Relaxed surfaces of DyPd4P3 (P4/mmm)

Miller indices refer to the conventional cell with roughly a = 4.0 Å, c = 7.6 Å. A slab's termination, or an adsorbate's site, needn't be the most stable one. Unless it was free, the lattice is the bulk crystal's, which may come from another functional.

A (102) slab with H added as an adsorbate (6 Dy, 1 H, 18 P and 24 Pd atoms), relaxed in r2SCAN with the first 28 atoms held:
49
Lattice="8.1695 0 0 0 11.2021 0 0 0 23.0069" pbc="T T F"
Pd 2.042 1.53 6.766
Pd 6.127 1.53 6.766
P 2.042 10.273 6.917
P 6.127 10.273 6.917
P 0 2.529 7.413
P 4.085 2.529 7.413
Pd 0 5.107 7.397
Pd 4.085 5.107 7.397
Dy 0 8.252 7.543
Dy 4.085 8.252 7.543
Pd 0 0.052 7.774
Pd 4.085 0.052 7.774
P 2.042 6.201 7.771
P 6.127 6.201 7.771
Pd 2.042 3.664 8.483
Pd 6.127 3.664 8.483
Pd 2.042 9.837 9.283
Pd 6.127 9.837 9.283
P 2.042 7.451 9.65
P 6.127 7.451 9.65
Pd 0 2.193 9.796
Pd 4.085 2.193 9.796
Dy 0 5.244 10.253
Dy 4.085 5.244 10.253
P 0 10.845 10.253
P 4.085 10.845 10.253
Pd 0 8.296 10.711
Pd 4.085 8.296 10.711
P 6.127 3.062 10.832
P 2.042 3.084 10.855
Pd 2.042 0.652 11.207
Pd 6.127 0.695 11.211
Pd 2.042 6.927 11.999
Pd 6.127 6.81 12.062
P 6.127 4.403 12.622
Pd 4.097 10.511 12.72
Pd 8.157 10.511 12.72
Dy 0.127 2.412 12.948
Dy 3.958 2.412 12.948
P 4.088 8.022 13.104
P 8.166 8.022 13.104
Pd 0.041 5.484 13.185
Pd 4.044 5.484 13.185
P 2.042 0.261 13.557
P 6.127 0.296 13.569
Pd 2.042 9.036 13.74
Pd 6.127 9.027 13.709
P 2.042 4.414 13.89
H 2.042 4.663 15.296

A (102) slab with H added as an adsorbate (6 Dy, 1 H, 18 P and 24 Pd atoms), relaxed in r2SCAN with the first 28 atoms held:
49
Lattice="8.1695 0 0 0 11.2021 0 0 0 23.0069" pbc="T T F"
Pd 2.042 1.53 6.766
Pd 6.127 1.53 6.766
P 2.042 10.273 6.917
P 6.127 10.273 6.917
P 0 2.529 7.413
P 4.085 2.529 7.413
Pd 0 5.107 7.397
Pd 4.085 5.107 7.397
Dy 0 8.252 7.543
Dy 4.085 8.252 7.543
Pd 0 0.052 7.774
Pd 4.085 0.052 7.774
P 2.042 6.201 7.771
P 6.127 6.201 7.771
Pd 2.042 3.664 8.483
Pd 6.127 3.664 8.483
Pd 2.042 9.837 9.283
Pd 6.127 9.837 9.283
P 2.042 7.451 9.65
P 6.127 7.451 9.65
Pd 0 2.193 9.796
Pd 4.085 2.193 9.796
Dy 0 5.244 10.253
Dy 4.085 5.244 10.253
P 0 10.845 10.253
P 4.085 10.845 10.253
Pd 0 8.296 10.711
Pd 4.085 8.296 10.711
P 2.047 3.017 10.841
P 6.123 3.017 10.841
Pd 2.046 0.62 11.247
Pd 6.124 0.62 11.247
Pd 2.015 6.78 11.988
Pd 6.155 6.78 11.988
P 2.071 4.278 12.706
P 6.098 4.278 12.706
Pd 0 10.511 12.715
Pd 4.085 10.467 12.69
Dy 0 2.219 12.96
Dy 4.085 2.227 12.972
Pd 0 5.286 13.074
Pd 4.085 5.398 13.136
P 4.085 7.919 13.08
P 0 7.761 13.502
P 2.048 0.217 13.616
P 6.121 0.217 13.616
Pd 2.029 8.983 13.589
Pd 6.141 8.983 13.589
H 0 7.185 14.821

A (102) slab with CH3 added as an adsorbate (1 C, 6 Dy, 3 H, 18 P and 24 Pd atoms), relaxed in r2SCAN with the first 28 atoms held:
52
Lattice="8.1695 0 0 0 11.2021 0 0 0 23.0069" pbc="T T F"
Pd 2.042 1.53 6.766
Pd 6.127 1.53 6.766
P 2.042 10.273 6.917
P 6.127 10.273 6.917
P 0 2.529 7.413
P 4.085 2.529 7.413
Pd 0 5.107 7.397
Pd 4.085 5.107 7.397
Dy 0 8.252 7.543
Dy 4.085 8.252 7.543
Pd 0 0.052 7.774
Pd 4.085 0.052 7.774
P 2.042 6.201 7.771
P 6.127 6.201 7.771
Pd 2.042 3.664 8.483
Pd 6.127 3.664 8.483
Pd 2.042 9.837 9.283
Pd 6.127 9.837 9.283
P 2.042 7.451 9.65
P 6.127 7.451 9.65
Pd 0 2.193 9.796
Pd 4.085 2.193 9.796
Dy 0 5.244 10.253
Dy 4.085 5.244 10.253
P 0 10.845 10.253
P 4.085 10.845 10.253
Pd 0 8.296 10.711
Pd 4.085 8.296 10.711
P 6.127 3.061 10.834
P 2.043 3.08 10.863
Pd 2.042 0.64 11.211
Pd 6.127 0.693 11.212
Pd 2.042 6.919 11.998
Pd 6.128 6.804 12.057
P 6.127 4.395 12.626
Pd 4.1 10.503 12.72
Pd 8.154 10.503 12.72
Dy 0.133 2.403 12.943
Dy 3.952 2.403 12.943
P 4.086 8.013 13.105
P 8.168 8.013 13.105
Pd 0.05 5.467 13.17
Pd 4.036 5.468 13.17
P 2.042 0.256 13.564
P 6.127 0.292 13.572
Pd 2.042 9.032 13.738
Pd 6.127 9.017 13.71
P 2.043 4.419 13.927
C 2.043 4.768 15.765
H 2.041 5.846 15.932
H 1.157 4.344 16.24
H 2.929 4.346 16.239

A (102) slab (6 Dy, 18 P and 24 Pd atoms), relaxed in r2SCAN with the first 28 atoms held:
48
Lattice="8.1695 0 0 0 11.2021 0 0 0 23.0069" pbc="T T F"
Pd 2.042 1.53 6.766
Pd 6.127 1.53 6.766
P 2.042 10.273 6.917
P 6.127 10.273 6.917
P 0 2.529 7.413
P 4.085 2.529 7.413
Pd 0 5.107 7.397
Pd 4.085 5.107 7.397
Dy 0 8.252 7.543
Dy 4.085 8.252 7.543
Pd 0 0.052 7.774
Pd 4.085 0.052 7.774
P 2.042 6.201 7.771
P 6.127 6.201 7.771
Pd 2.042 3.664 8.483
Pd 6.127 3.664 8.483
Pd 2.042 9.837 9.283
Pd 6.127 9.837 9.283
P 2.042 7.451 9.65
P 6.127 7.451 9.65
Pd 0 2.193 9.796
Pd 4.085 2.193 9.796
Dy 0 5.244 10.253
Dy 4.085 5.244 10.253
P 0 10.845 10.253
P 4.085 10.845 10.253
Pd 0 8.296 10.711
Pd 4.085 8.296 10.711
P 2.042 3.022 10.852
P 6.127 3.023 10.852
Pd 2.042 0.638 11.235
Pd 6.127 0.639 11.235
Pd 2.042 6.815 12.016
Pd 6.127 6.819 12.024
P 2.042 4.281 12.726
P 6.127 4.283 12.725
Pd 0 10.431 12.74
Pd 4.085 10.431 12.74
Dy 0 2.232 12.962
Dy 4.085 2.232 12.962
Pd 0.001 5.379 13.109
Pd 4.084 5.379 13.109
P 4.087 7.951 13.09
P 8.168 7.951 13.09
P 2.042 0.205 13.598
P 6.127 0.207 13.599
Pd 2.042 8.947 13.734
Pd 6.127 8.951 13.741
